Relaxed structures from a DFT study of interstitial O near the interface of amorphous HfO2 on amorphous InGaZn4O7

They can include metastable forms and reference structures, such as a clean host or a free molecule. Learned potentials proposed many of the starting structures, and made any amorphous part.

A periodic cell (Ga22Hf80In22O315Zn88), relaxed in HSE06:
527
Lattice="11 11 0 -11 11 0 0 0 26.5684" pbc="T T T"
O -6.611 8.602 0.126
O 4.39 8.6 0.12
O -0.056 7.108 0.547
O -0.055 18.106 0.546
O 2.94 6.47 0.646
O 2.942 17.466 0.649
In 1.466 2.513 0.834
In 1.477 13.506 0.834
O -4.23 8.947 0.903
O 6.767 8.953 0.907
O -1.292 9.489 0.874
O -1.294 20.489 0.876
Zn 0.151 10.78 1.037
Zn 0.143 21.786 1.041
Zn -3.657 7.082 1.102
Zn -3.662 18.09 1.094
O -4.838 5.532 1.314
O -4.845 16.538 1.301
Zn -8.146 8.358 1.432
Zn 2.855 8.362 1.426
O -9.138 9.963 1.423
Zn -5.093 12.776 1.421
Zn 5.903 12.772 1.416
O 1.281 4.468 1.452
O 1.863 9.963 1.453
O -5.834 10.962 1.509
O 5.159 10.96 1.503
O 1.282 15.463 1.451
In -3.025 10.487 1.569
In 7.975 10.492 1.567
O -0.136 1.576 2.013
Zn 4.415 6.03 1.964
O -0.129 12.573 2.003
Zn 4.418 17.021 1.966
Zn -7.686 11.058 2.13
Zn 3.318 11.058 2.147
Zn -0.838 7.913 2.177
Zn -0.837 18.913 2.172
O -3.174 12.414 2.277
O 7.822 12.416 2.277
O -8.373 12.864 2.448
Zn -5.474 9.12 2.482
Zn 5.524 9.137 2.489
O 2.628 12.862 2.457
O -5.574 14.207 2.606
O 5.407 14.205 2.586
O -2.109 4.11 2.68
Zn -4.088 4.355 2.697
Ga -1.692 13.347 2.744
O -2.098 15.108 2.665
Zn -4.072 15.371 2.669
Ga -1.7 2.35 2.756
O -2.573 7.229 2.779
O -2.573 18.225 2.766
O -6.788 7.796 2.871
O 4.216 7.804 2.87
Zn 1.476 5.168 3.192
Zn 1.478 16.161 3.193
O 3.455 5.407 3.593
O -3.967 9.934 3.558
O 7.035 9.944 3.563
O 3.456 16.401 3.596
Zn 0.987 1.835 3.701
O 0.113 6.489 3.663
Zn 0.989 12.84 3.703
In -7.267 14.204 3.713
In 3.74 14.199 3.723
O 0.113 17.487 3.659
O -0.737 9.155 3.902
O -0.746 20.158 3.909
O -7.054 10.567 3.988
O 3.968 10.587 4.008
In -1.962 5.692 4.114
In -1.951 16.688 4.105
O 1.724 3.518 4.412
Zn -2.79 8.671 4.427
Zn 8.203 8.659 4.4
Zn -5.256 11.183 4.377
Zn 5.768 11.197 4.411
O 1.729 14.518 4.418
O -1.049 1.871 4.493
O -1.032 12.868 4.48
O -3.91 4.87 4.618
Ga 3.601 7.034 4.6
O 2.18 8.355 4.574
O -3.902 15.875 4.597
Ga 3.595 18.025 4.602
O 2.171 19.341 4.576
Zn -0.854 10.933 4.692
Zn 10.123 10.934 4.709
Ga 0.401 7.939 4.769
Ga 0.389 18.936 4.771
O -6.007 13.041 5.012
O 5.015 13.07 5.038
O -9.747 11.292 5.077
O 1.266 11.296 5.087
Ga -8.285 10.019 5.162
Ga 2.728 10.027 5.168
Zn -4.638 14.328 5.381
Zn 6.362 14.361 5.49
O -2.713 18.186 5.639
O -2.728 7.184 5.664
O -5.971 7.367 5.697
O 5.036 7.388 5.696
Zn 1.036 4.677 5.877
O -0.966 4.951 5.852
Zn 1.036 15.675 5.884
O -0.969 15.941 5.85
Zn -4.484 17.151 6.04
Zn -1.442 3.051 6.087
Zn -4.484 6.143 6.069
O -2.115 10.395 6.058
O 8.874 10.416 6.092
Zn -1.447 14.04 6.077
O 2.358 6.097 6.199
O 2.37 17.08 6.219
O -5.035 10.81 6.364
O 5.986 10.835 6.402
Ga 1.17 1.336 6.63
O 0.078 7.943 6.573
Ga 1.185 12.338 6.641
O -3.262 13.378 6.649
O 0.073 18.932 6.575
O 7.761 13.415 6.739
Zn -5.706 8.937 6.815
Zn 5.314 8.947 6.83
Zn -6.344 12.296 6.75
Zn 4.67 12.319 6.773
O -5.707 15.497 6.773
O 0.463 2.989 6.905
O -7.737 9.488 6.88
O 3.271 9.488 6.886
Ga -3.351 11.471 6.88
Ga 7.665 11.5 6.938
O 0.463 13.985 6.907
O 5.363 15.508 6.892
In -1.544 6.561 7.307
Zn -0.843 9.58 7.334
In -1.555 17.559 7.299
Zn -0.842 20.57 7.335
Zn 3.691 5.342 7.433
O -8.164 12.108 7.371
O 2.851 12.114 7.391
Zn 1.989 7.689 7.53
Zn 3.716 16.336 7.454
Zn 1.995 18.681 7.538
O 0.076 0.307 7.693
O 0.097 11.304 7.711
O -3.428 16.575 7.924
O -3.361 5.525 7.993
In -4.512 14.699 8.285
O -4.75 8.297 8.41
O 6.268 8.336 8.436
In 6.588 14.67 8.422
Ga -8.322 10.465 8.477
Ga 2.696 10.45 8.484
O -5.806 13.03 8.494
O 5.236 13.037 8.513
Zn 0.628 3.903 8.688
O -0.315 5.596 8.717
O -1.643 8.4 8.718
O -3.337 11.161 8.675
O 7.684 11.257 8.746
Zn 0.665 14.912 8.682
O -0.318 16.585 8.703
O -1.649 19.407 8.725
O 3.473 6.897 8.752
O 3.481 17.898 8.766
O 1.454 20.117 8.847
O 2.586 4.173 8.887
O 1.458 9.111 8.86
O 2.622 15.173 8.906
Zn -7.703 13.378 9.189
Zn 3.33 13.383 9.216
Ga 0.255 0.946 9.418
Ga 0.318 11.937 9.437
In -4.264 6.483 9.601
O 4.21 10.234 9.63
O -6.797 10.268 9.62
Zn -5.207 11.538 9.554
Zn 5.75 11.521 9.585
In -4.229 17.47 9.616
Zn -6.442 8.321 9.669
Zn 4.577 8.294 9.671
O -0.31 2.614 9.799
In -3.337 9.322 9.807
In 7.674 9.353 9.825
O -8.947 11.806 9.798
O 2.105 11.78 9.82
O -0.168 13.615 9.838
O -3.229 13.988 9.827
O -5.655 15.916 9.962
O 5.356 15.943 10.057
In -0.128 8.947 10.222
In -0.126 19.965 10.225
In 3.269 5.57 10.391
Ga -0.715 5.942 10.448
O -0.877 10.931 10.359
O 10.121 10.921 10.372
Zn -2.574 12.215 10.352
Zn 8.259 12.364 10.428
O 7.37 14.143 10.401
In 3.309 16.573 10.417
Ga -0.67 16.955 10.436
O -2.555 6.128 10.864
O -4.767 8.045 10.922
O 6.238 8.01 10.941
O -2.497 17.201 10.862
O 0.507 7.17 11.048
O 0.543 18.192 11.019
O -4.051 11.041 11.061
O 6.906 11.024 11.091
O -7.013 13.187 11.057
O 4.059 13.153 11.062
O -3.691 14.347 11.147
Zn 5.57 14.387 11.363
Zn -5.607 14.481 11.428
O -2.011 8.899 11.47
In 3.365 11.033 11.546
In -7.641 11.061 11.532
O -2.025 19.929 11.488
Zn -2.553 4.286 11.619
O -7.254 7.349 11.58
O 3.735 7.323 11.577
O -0.533 4.588 11.702
O -0.468 15.628 11.737
Zn -0.245 2.649 11.751
Zn -0.251 13.659 11.77
O 1.599 9.94 11.98
O -9.386 9.955 11.977
Zn -2.429 15.584 11.954
O 2.413 4.752 12.141
Zn 2.023 8.068 12.098
Zn 2.033 19.086 12.09
Zn 9.494 10.667 12.243
O 2.46 15.751 12.166
Zn -1.506 10.621 12.26
O -1.869 12.578 12.317
O 9.085 12.629 12.295
Zn 2.694 2.744 12.428
Zn 2.754 13.736 12.417
Zn -2.707 7.415 12.508
Ga -5.818 8.041 12.579
Ga 5.171 8.004 12.586
O -6.228 9.846 12.604
O 4.76 9.808 12.619
Zn -2.74 18.499 12.552
Zn 6.427 10.82 12.949
Zn -4.561 10.853 12.92
O 0.994 1.915 12.995
O 1.034 12.933 12.993
Zn 0.565 5.515 13.065
Zn 0.681 16.487 13.088
O 5.183 15.012 13.205
O -5.886 15.072 13.27
O -4.464 7.043 13.407
O 6.52 7.015 13.433
O -2.788 4.127 13.546
O -7.28 12.007 13.463
O 3.742 11.989 13.468
O 1.458 7.181 13.72
Zn -9.922 10.903 13.714
Zn 1.074 10.917 13.715
O 1.454 18.198 13.71
Zn 3.445 5.028 13.817
O -4.452 12.647 13.828
O 6.579 12.627 13.827
Ga -2.717 13.269 13.842
O -2.778 15.126 13.759
Zn 3.544 16.001 13.816
O -1.439 6.693 13.861
O -0.772 9.997 13.912
Ga 8.298 13.303 13.874
O -1.492 17.697 13.889
O -0.777 20.995 13.89
Zn -4.469 5.115 13.956
Zn -4.519 16.097 14.072
Zn -0.238 8.144 14.309
O -3.806 9.613 14.27
O 7.205 9.579 14.271
Zn -0.247 19.128 14.299
O 2.956 14.19 14.448
O 2.914 3.196 14.452
O -0.056 4.334 14.637
O -6.49 8.17 14.619
O 4.504 8.165 14.645
Zn -6.909 10.303 14.576
Zn 4.086 10.291 14.592
Hf -6.199 13.248 14.71
Hf 4.832 13.235 14.703
O -0.024 15.354 14.66
O -8.775 9.762 14.925
O 2.214 9.771 14.928
Hf 1.082 2.712 15.018
Hf 1.115 13.721 15.009
O -1.7 12.573 15.212
O 9.348 12.572 15.194
Hf -1.715 5.297 15.344
Hf 2.575 7.746 15.412
Hf -2.25 10.345 15.393
Hf 8.766 10.333 15.384
Hf -1.702 16.297 15.386
Hf 2.579 18.744 15.403
O 3.04 5.78 15.539
Hf -4.48 7.865 15.507
Hf 6.522 7.863 15.527
O 3.07 16.778 15.511
O -3.726 5.918 15.604
O -10.019 11.864 15.6
O 0.958 11.879 15.603
O -3.72 16.932 15.664
O -6.232 11.701 16.028
O 4.786 11.695 16.026
O 0.635 7.955 16.124
O -2.53 8.363 16.116
O -5.925 14.794 16.076
O 5.08 14.789 16.058
O 0.638 18.927 16.117
O -2.523 19.373 16.134
O -2.799 3.787 16.227
O -2.776 14.833 16.344
O 7.558 11.474 16.546
O -0.752 10.01 16.645
O -3.457 11.472 16.568
O -0.724 21.007 16.621
O 1.797 3.323 16.834
O 1.818 14.322 16.831
Hf -9.669 10.293 16.876
Hf 1.309 10.292 16.872
O -5.603 6.584 17.005
O 5.375 6.583 17.021
O -5.157 9.12 16.963
O 5.85 9.118 16.976
O -1.177 6.041 17.132
Hf 3.36 4.629 17.204
O -8.097 8.749 17.189
O 2.897 8.755 17.194
Hf -2.268 13.094 17.245
Hf 8.742 13.092 17.225
Hf 3.373 15.632 17.189
O -1.172 17.052 17.188
Hf -4.402 4.723 17.369
Hf -4.41 15.73 17.414
Hf -0.894 8.044 17.467
Hf -0.882 19.056 17.473
Hf -5.152 11.078 17.674
Hf 5.861 11.076 17.672
O -0.759 3.515 18.061
O -9.051 11.714 18.085
O 1.942 11.706 18.081
O -0.742 14.514 18.084
Hf -6.514 7.923 18.183
Hf 4.473 7.926 18.191
O -0.852 1.035 18.301
O -0.856 12.039 18.313
O -3.782 13.837 18.349
O 7.239 13.856 18.318
O 2.992 6.235 18.39
O 3.005 17.235 18.377
Hf 0.895 2.303 18.53
Hf 0.903 13.307 18.531
O -6.117 15.264 18.541
O 4.898 15.264 18.52
O 0.351 9.374 18.637
O 0.35 20.394 18.638
O -3.318 5.804 18.74
O -3.335 16.819 18.782
O -2.241 8.653 18.924
O -2.237 19.657 18.928
O -6.256 9.868 18.966
O 4.743 9.88 18.962
O -3.521 11.262 19.03
O 7.491 11.275 19.012
O 2.322 3.801 19.213
Hf -1.447 5.102 19.195
O -5.927 12.473 19.219
O 5.093 12.483 19.213
O 2.332 14.804 19.212
Hf -1.453 16.098 19.207
O 0.296 6.841 19.343
O 0.332 17.876 19.367
Hf -1.652 10.6 19.573
Hf 9.355 10.601 19.577
O -5.365 7.42 19.839
O 5.625 7.43 19.842
Hf 1.836 5.667 20.122
Hf -6.821 14.21 20.116
Hf 4.19 14.219 20.105
Hf 1.848 16.672 20.12
Hf -3.339 7.681 20.304
Hf 7.66 7.675 20.298
Hf -3.805 12.966 20.329
Hf 7.202 12.976 20.313
O -2.352 3.617 20.372
Hf 1.061 8.759 20.381
O -2.357 14.62 20.381
Hf 1.061 19.75 20.379
O 0.625 1.984 20.527
O 0.628 12.992 20.527
O -8.608 10.296 20.575
O 2.394 10.297 20.573
Hf -6.653 10.949 20.561
Hf 4.353 10.958 20.557
O -0.064 4.658 20.736
O 2.726 7.555 20.688
O -0.059 15.668 20.732
O 2.738 18.558 20.688
O 8.975 12.111 20.848
O -2.026 6.385 20.936
O -2.025 12.109 20.852
O -2.012 17.396 20.939
O -0.131 10.325 21.05
O -5.11 14.392 21.122
O 5.9 14.399 21.113
O -0.13 21.322 21.054
O 3.555 4.961 21.216
O -7.672 12.643 21.197
O 3.33 12.652 21.179
O 3.569 15.971 21.212
O -2.652 9.5 21.288
O 8.348 9.505 21.288
O -4.853 11.501 21.438
O 6.156 11.506 21.427
Hf -0.997 2.724 21.575
Hf -0.997 13.723 21.573
Hf -6.307 7.365 21.68
Hf 4.691 7.372 21.682
Hf 1.578 11.702 21.844
O -6.289 9.425 21.896
O 4.711 9.433 21.893
Hf -9.425 11.697 21.851
O -0.051 7.964 22.065
O -0.043 18.969 22.073
O -4.29 7.972 22.164
O 6.71 7.974 22.16
O 1.39 5.908 22.33
O 1.398 16.91 22.328
Hf -0.79 5.88 22.475
Hf -0.782 16.884 22.477
O -5.247 5.87 22.647
O 5.753 5.872 22.638
Hf -4.41 10.024 22.721
Hf 6.595 10.028 22.713
O -3.153 13.52 22.669
O 7.854 13.522 22.668
O -0.168 1.137 22.945
Hf -1.113 9.846 22.852
O -0.163 12.14 22.944
Hf -1.113 20.846 22.853
O 1.721 3.221 22.956
O -9.385 9.714 23.018
O 1.606 9.71 23.006
O 1.73 14.227 22.96
Hf -4.462 15.055 22.976
Hf 6.543 15.054 22.975
O -0.707 3.928 23.198
Hf 2.936 4.645 23.157
O -0.703 14.928 23.194
Hf 2.946 15.651 23.155
O -2.725 5.475 23.441
O 3.569 7.264 23.369
O -2.724 16.473 23.441
O 3.574 18.26 23.372
Hf 1.54 7.692 23.451
Hf 1.548 18.695 23.453
O -2.718 10.868 23.557
O 8.282 10.867 23.56
O -6.384 14.47 23.635
O 4.621 14.467 23.629
O -2.164 8.254 23.785
O -8.645 11.971 23.794
O 2.366 11.968 23.778
O -2.159 19.25 23.781
Hf -3.893 7.063 24.099
Hf -3.891 18.065 24.093
O -5.272 11.58 24.232
O 5.729 11.581 24.225
Hf 0.531 2.448 24.489
O -0.04 6.714 24.477
O -4.941 8.878 24.5
O 6.063 8.88 24.495
Hf 0.534 13.453 24.488
O -0.034 17.713 24.476
Hf -3.247 12.488 24.648
Hf 7.753 12.489 24.648
O -0.227 9.665 24.747
Hf 4.061 12.863 24.847
O -0.228 20.667 24.752
Zn -1.866 4.12 24.896
O 2.452 5.664 24.859
Hf -6.943 12.865 24.854
Zn -1.867 15.121 24.89
O 2.459 16.66 24.863
Hf -9.165 10.415 25.017
Hf 1.836 10.416 25
O -3.827 14.557 24.964
O 7.176 14.559 24.965
O -1.464 2.085 25.106
O -1.464 13.088 25.103
O 5.593 6.106 25.245
O -5.404 6.105 25.255
O 2.145 8.397 25.268
O 2.146 19.393 25.272
Hf -7.096 7.144 25.474
Hf 3.901 7.144 25.468
O 2.395 2.899 25.579
Hf -1.153 8.089 25.643
O 2.397 13.892 25.578
Hf -1.15 19.086 25.64
O -0.015 4.093 25.73
O 3.666 11.008 25.746
O -0.014 15.096 25.725
O -7.334 11.012 25.755
O -2.809 6.984 25.906
O -2.81 17.988 25.903
O 0.813 0.881 26.046
O 0.817 11.876 26.038
Hf -5.441 10.167 26.061
Hf 5.558 10.165 26.056
O -3.716 11.366 26.307
O 7.28 11.367 26.306
Zn -5.107 15.387 26.25
Zn 5.9 15.385 26.26
Hf 1.08 5.637 26.391
O -5.9 13.588 26.378
O 5.106 13.585 26.368
Hf 1.083 16.634 26.392
